Relaxed structures: P6/mmm LaGa2(0001) on Fm-3m LiCl(100)

5 cells of LaGa2(0001) on 6 of LiCl(100), with [1-100] along [011]; the film is strained by +0.7% and −3.1% in the plane and +1.5% along its normal. The learned potential PET-MAD placed the film on the substrate, for up to three pairs of terminations. DFT then relaxed up to 6 Å on each side of the interface, with the rest of the substrate held and the rest of the film rigid, and the same atoms of each slab alone.

The interface (48 Cl, 30 Ga, 15 La and 48 Li atoms), relaxed in r2SCAN+rVV10:
141
Lattice="-7.1879 0 0 -3.5939 -10.7818 0 0 0 44.8" pbc="T T F"
Cl -7.185 -7.19 6.566
Cl -3.591 -7.19 6.566
Cl -7.185 -3.596 6.566
Cl -3.591 -3.596 6.566
Cl -7.185 -0.003 6.566
Cl -3.591 -0.003 6.566
Li -8.982 -8.982 6.742
Li -5.388 -8.982 6.742
Li -8.982 -5.388 6.742
Li -5.388 -5.388 6.742
Li -5.388 -1.794 6.742
Li -1.794 -1.794 6.742
Li -10.773 -10.776 9.107
Li -7.179 -10.776 9.107
Li -7.179 -7.182 9.107
Li -3.585 -7.182 9.107
Li -7.179 -3.588 9.107
Li -3.585 -3.588 9.107
Cl -8.985 -8.987 9.172
Cl -5.391 -8.987 9.172
Cl -8.985 -5.393 9.172
Cl -5.391 -5.393 9.172
Cl -5.391 -1.799 9.172
Cl -1.797 -1.799 9.172
Li -8.985 -8.985 11.691
Li -5.391 -8.985 11.691
Cl -7.188 -7.188 11.691
Cl -3.594 -7.188 11.691
Li -5.391 -5.391 11.691
Li -1.797 -5.391 11.691
Cl -7.188 -3.594 11.691
Cl -3.594 -3.594 11.691
Li -5.391 -1.797 11.691
Li -1.797 -1.797 11.691
Cl -3.594 0 11.691
Cl 0 0 11.691
Cl -8.985 -8.985 14.232
Cl -5.391 -8.985 14.232
Li -7.188 -7.188 14.232
Li -3.594 -7.188 14.232
Cl -5.391 -5.391 14.232
Cl -1.797 -5.391 14.232
Li -7.188 -3.594 14.232
Li -3.594 -3.594 14.232
Cl -5.391 -1.797 14.232
Cl -1.797 -1.797 14.232
Li -3.594 0 14.232
Li 0 0 14.232
Li -8.985 -8.985 16.773
Li -5.391 -8.985 16.773
Cl -7.188 -7.188 16.773
Cl -3.594 -7.188 16.773
Li -5.391 -5.391 16.773
Li -1.797 -5.391 16.773
Cl -7.188 -3.594 16.773
Cl -3.594 -3.594 16.773
Li -5.391 -1.797 16.773
Li -1.797 -1.797 16.773
Cl -3.594 0 16.773
Cl 0 0 16.773
Cl -8.985 -8.985 19.315
Cl -5.391 -8.985 19.315
Li -7.188 -7.188 19.315
Li -3.594 -7.188 19.315
Cl -5.391 -5.391 19.315
Cl -1.797 -5.391 19.315
Li -7.188 -3.594 19.315
Li -3.594 -3.594 19.315
Cl -5.391 -1.797 19.315
Cl -1.797 -1.797 19.315
Li -3.594 0 19.315
Li 0 0 19.315
Li -5.391 -8.987 21.83
Cl -7.197 -7.196 21.839
Cl -3.599 -7.19 21.843
Li -5.4 -5.368 21.838
Li -1.804 -5.411 21.83
Li -1.799 -1.798 21.837
Li -8.999 -9.012 21.947
Cl -7.192 -3.593 21.855
Cl -3.605 -3.589 21.851
Cl -3.604 -0.002 21.92
Cl -0.004 -0.003 21.913
Li -5.405 -1.779 21.953
Li -7.184 -7.2 24.27
Li -3.658 -7.13 24.318
Li -3.58 -3.598 24.302
Cl -5.392 -8.864 24.367
Cl -8.998 -5.504 24.387
Cl -5.407 -5.301 24.397
Li -7.261 -3.66 24.36
Cl -1.806 -1.905 24.371
Li -3.484 0.001 24.486
Li -0.1 -0.003 24.482
Cl -9.005 -8.995 24.587
Cl -5.411 -1.801 24.623
La -5.319 -8.746 27.394
La -8.952 -6.323 27.413
La -5.352 -4.368 27.429
La -1.732 -2.002 27.396
La -8.972 -10.754 27.46
Ga -7.743 -8.576 29.386
Ga -4.16 -6.461 29.41
Ga -7.753 -4.269 29.436
Ga -4.15 -2.143 29.387
Ga -4.148 -10.757 29.558
Ga -6.587 -10.747 29.71
Ga -2.966 -8.594 29.682
Ga -6.574 -6.435 29.734
Ga -2.984 -4.286 29.735
Ga -6.56 -2.131 29.687
La -5.377 -8.595 31.837
La -8.974 -6.444 31.836
La -5.383 -4.278 31.841
La -1.784 -2.127 31.838
La -8.976 -10.753 31.856
Ga -6.589 -10.754 34.098
Ga -4.172 -10.754 34.101
Ga -7.766 -8.597 34.101
Ga -2.995 -8.598 34.098
Ga -6.589 -6.442 34.098
Ga -4.172 -6.441 34.101
Ga -7.766 -4.285 34.101
Ga -2.995 -4.285 34.098
Ga -6.589 -2.129 34.098
Ga -4.172 -2.128 34.101
La -8.969 -10.755 36.29
La -5.375 -8.598 36.29
La -8.969 -6.442 36.29
La -5.375 -4.285 36.29
La -1.781 -2.129 36.29
Ga -6.591 -10.764 38.263
Ga -4.169 -10.764 38.26
Ga -7.763 -8.608 38.26
Ga -2.997 -8.608 38.263
Ga -6.591 -6.452 38.263
Ga -4.169 -6.452 38.26
Ga -7.763 -4.295 38.26
Ga -2.997 -4.295 38.263
Ga -6.591 -2.139 38.263
Ga -4.169 -2.139 38.26

The strained slab of P6/mmm LaGa2(0001) alone (30 Ga and 15 La atoms), relaxed in r2SCAN+rVV10:
45
Lattice="-7.1879 0 0 -3.5939 -10.7818 0 0 0 24" pbc="T T F"
La -8.968 -10.758 6.548
La -5.375 -8.602 6.548
La -8.969 -6.447 6.548
La -5.375 -4.292 6.548
La -1.78 -2.134 6.549
Ga -4.181 -10.762 8.509
Ga -7.776 -8.606 8.51
Ga -4.181 -6.45 8.51
Ga -7.775 -4.294 8.508
Ga -4.182 -2.138 8.508
Ga -6.604 -10.761 8.761
Ga -3.01 -8.604 8.762
Ga -6.604 -6.448 8.762
Ga -3.01 -4.292 8.762
Ga -6.604 -2.135 8.762
La -8.994 -10.759 10.933
La -5.401 -8.603 10.934
La -8.994 -6.446 10.935
La -5.399 -4.29 10.935
La -1.805 -2.134 10.934
Ga -6.613 -10.761 13.169
Ga -4.197 -10.761 13.172
Ga -7.791 -8.604 13.172
Ga -3.019 -8.605 13.169
Ga -6.613 -6.449 13.169
Ga -4.197 -6.448 13.172
Ga -7.791 -4.292 13.172
Ga -3.019 -4.292 13.169
Ga -6.613 -2.136 13.169
Ga -4.197 -2.135 13.172
La -8.993 -10.761 15.361
La -5.399 -8.605 15.361
La -8.993 -6.449 15.361
La -5.399 -4.292 15.361
La -1.805 -2.136 15.361
Ga -6.615 -10.771 17.335
Ga -4.193 -10.771 17.331
Ga -7.787 -8.615 17.331
Ga -3.021 -8.615 17.335
Ga -6.615 -6.459 17.335
Ga -4.193 -6.458 17.331
Ga -7.787 -4.302 17.331
Ga -3.021 -4.302 17.335
Ga -6.615 -2.146 17.335
Ga -4.193 -2.146 17.331

The interface (48 Cl, 30 Ga, 15 La and 48 Li atoms), relaxed in r2SCAN+rVV10:
141
Lattice="-7.1879 0 0 -3.5939 -10.7818 0 0 0 44.8" pbc="T T F"
Cl -7.185 -7.19 6.586
Cl -3.591 -7.19 6.586
Cl -7.185 -3.596 6.586
Cl -3.591 -3.596 6.586
Cl -7.185 -0.003 6.586
Cl -3.591 -0.003 6.586
Li -8.982 -8.982 6.762
Li -5.388 -8.982 6.762
Li -8.982 -5.388 6.762
Li -5.388 -5.388 6.762
Li -5.388 -1.794 6.762
Li -1.794 -1.794 6.762
Li -10.773 -10.776 9.127
Li -7.179 -10.776 9.127
Li -7.179 -7.182 9.127
Li -3.585 -7.182 9.127
Li -7.179 -3.588 9.127
Li -3.585 -3.588 9.127
Cl -8.985 -8.987 9.192
Cl -5.391 -8.987 9.192
Cl -8.985 -5.393 9.192
Cl -5.391 -5.393 9.192
Cl -5.391 -1.799 9.192
Cl -1.797 -1.799 9.192
Li -8.985 -8.985 11.711
Li -5.391 -8.985 11.711
Cl -7.188 -7.188 11.711
Cl -3.594 -7.188 11.711
Li -5.391 -5.391 11.711
Li -1.797 -5.391 11.711
Cl -7.188 -3.594 11.711
Cl -3.594 -3.594 11.711
Li -5.391 -1.797 11.711
Li -1.797 -1.797 11.711
Cl -3.594 0 11.711
Cl 0 0 11.711
Cl -8.985 -8.985 14.252
Cl -5.391 -8.985 14.252
Li -7.188 -7.188 14.252
Li -3.594 -7.188 14.252
Cl -5.391 -5.391 14.252
Cl -1.797 -5.391 14.252
Li -7.188 -3.594 14.252
Li -3.594 -3.594 14.252
Cl -5.391 -1.797 14.252
Cl -1.797 -1.797 14.252
Li -3.594 0 14.252
Li 0 0 14.252
Li -8.985 -8.985 16.794
Li -5.391 -8.985 16.794
Cl -7.188 -7.188 16.794
Cl -3.594 -7.188 16.794
Li -5.391 -5.391 16.794
Li -1.797 -5.391 16.794
Cl -7.188 -3.594 16.794
Cl -3.594 -3.594 16.794
Li -5.391 -1.797 16.794
Li -1.797 -1.797 16.794
Cl -3.594 0 16.794
Cl 0 0 16.794
Cl -8.985 -8.985 19.335
Cl -5.391 -8.985 19.335
Li -7.188 -7.188 19.335
Li -3.594 -7.188 19.335
Cl -5.391 -5.391 19.335
Cl -1.797 -5.391 19.335
Li -7.188 -3.594 19.335
Li -3.594 -3.594 19.335
Cl -5.391 -1.797 19.335
Cl -1.797 -1.797 19.335
Li -3.594 0 19.335
Li 0 0 19.335
Cl -7.185 -10.781 21.858
Cl -3.592 -10.775 21.865
Li -8.98 -8.985 21.883
Li -5.389 -8.984 21.883
Cl -7.186 -7.187 21.867
Cl -3.591 -7.187 21.881
Li -8.981 -5.39 21.883
Li -5.389 -5.389 21.883
Cl -7.186 -3.593 21.858
Cl -3.591 -3.599 21.864
Li -5.388 -1.796 21.879
Li -1.794 -1.796 21.879
Li -3.592 -10.774 24.335
Li -7.183 -7.186 24.336
Li -7.184 -3.569 24.32
Li -3.589 -3.6 24.334
Li -3.589 -0.022 24.321
Cl -8.97 -8.993 24.434
Cl -5.398 -8.989 24.433
Li -3.59 -7.186 24.364
Cl -8.971 -5.384 24.434
Cl -5.399 -5.38 24.431
Cl -5.387 -1.796 24.404
Cl -1.794 -1.796 24.407
Ga -8.412 -9.327 27.621
Ga -5.981 -9.332 27.628
Ga -8.411 -5.016 27.625
Ga -5.982 -5.021 27.626
Ga -4.793 -7.173 27.678
Ga -2.413 -7.175 27.681
Ga -4.803 -2.859 27.658
Ga -2.403 -2.864 27.666
Ga -5.997 -0.707 27.661
Ga -1.208 -0.704 27.664
La -3.603 -9.331 29.64
La -7.197 -7.174 29.584
La -3.602 -5.017 29.64
La -7.196 -2.861 29.608
La -3.603 -0.706 29.606
Ga -8.406 -9.331 31.927
Ga -5.99 -9.33 31.93
Ga -4.813 -7.175 31.927
Ga -2.396 -7.174 31.93
Ga -8.406 -5.018 31.927
Ga -5.99 -5.018 31.93
Ga -4.813 -2.862 31.927
Ga -2.396 -2.861 31.93
Ga -5.99 -0.705 31.93
Ga -1.219 -0.706 31.927
La -3.598 -9.329 34.116
La -7.192 -7.173 34.116
La -3.598 -5.017 34.116
La -7.192 -2.86 34.116
La -3.598 -0.704 34.116
Ga -8.406 -9.333 36.461
Ga -5.989 -9.334 36.462
Ga -4.812 -7.177 36.461
Ga -2.395 -7.177 36.462
Ga -8.406 -5.021 36.461
Ga -5.989 -5.021 36.462
Ga -4.812 -2.864 36.461
Ga -2.395 -2.865 36.462
Ga -5.989 -0.708 36.462
Ga -1.218 -0.708 36.461
La -3.605 -9.328 38.43
La -7.199 -7.172 38.43
La -3.605 -5.015 38.43
La -7.199 -2.859 38.43
La -3.605 -0.703 38.43

The strained slab of P6/mmm LaGa2(0001) alone (30 Ga and 15 La atoms), relaxed in r2SCAN+rVV10:
45
Lattice="-7.1879 0 0 -3.5939 -10.7818 0 0 0 24" pbc="T T F"
Ga -8.406 -9.322 6.55
Ga -5.996 -9.329 6.55
Ga -4.813 -7.166 6.55
Ga -2.402 -7.172 6.549
Ga -8.406 -5.01 6.55
Ga -5.996 -5.016 6.55
Ga -4.813 -2.853 6.55
Ga -2.402 -2.86 6.549
Ga -5.996 -0.703 6.549
Ga -1.219 -0.697 6.55
La -3.608 -9.325 8.508
La -7.202 -7.169 8.508
La -3.608 -5.013 8.508
La -7.202 -2.856 8.508
La -3.608 -0.7 8.508
Ga -8.41 -9.326 10.843
Ga -5.994 -9.325 10.846
Ga -4.816 -7.17 10.843
Ga -2.4 -7.169 10.846
Ga -8.41 -5.013 10.843
Ga -5.994 -5.012 10.846
Ga -4.816 -2.857 10.843
Ga -2.4 -2.856 10.846
Ga -5.994 -0.7 10.846
Ga -1.222 -0.7 10.843
La -3.602 -9.324 13.032
La -7.196 -7.168 13.032
La -3.602 -5.011 13.032
La -7.196 -2.855 13.032
La -3.602 -0.699 13.032
Ga -8.41 -9.328 15.377
Ga -5.992 -9.329 15.378
Ga -4.816 -7.172 15.377
Ga -2.398 -7.172 15.378
Ga -8.41 -5.015 15.377
Ga -5.992 -5.016 15.378
Ga -4.816 -2.859 15.377
Ga -2.398 -2.859 15.378
Ga -5.992 -0.703 15.378
Ga -1.222 -0.703 15.377
La -3.608 -9.323 17.346
La -7.202 -7.167 17.346
La -3.608 -5.01 17.346
La -7.202 -2.854 17.346
La -3.608 -0.698 17.346
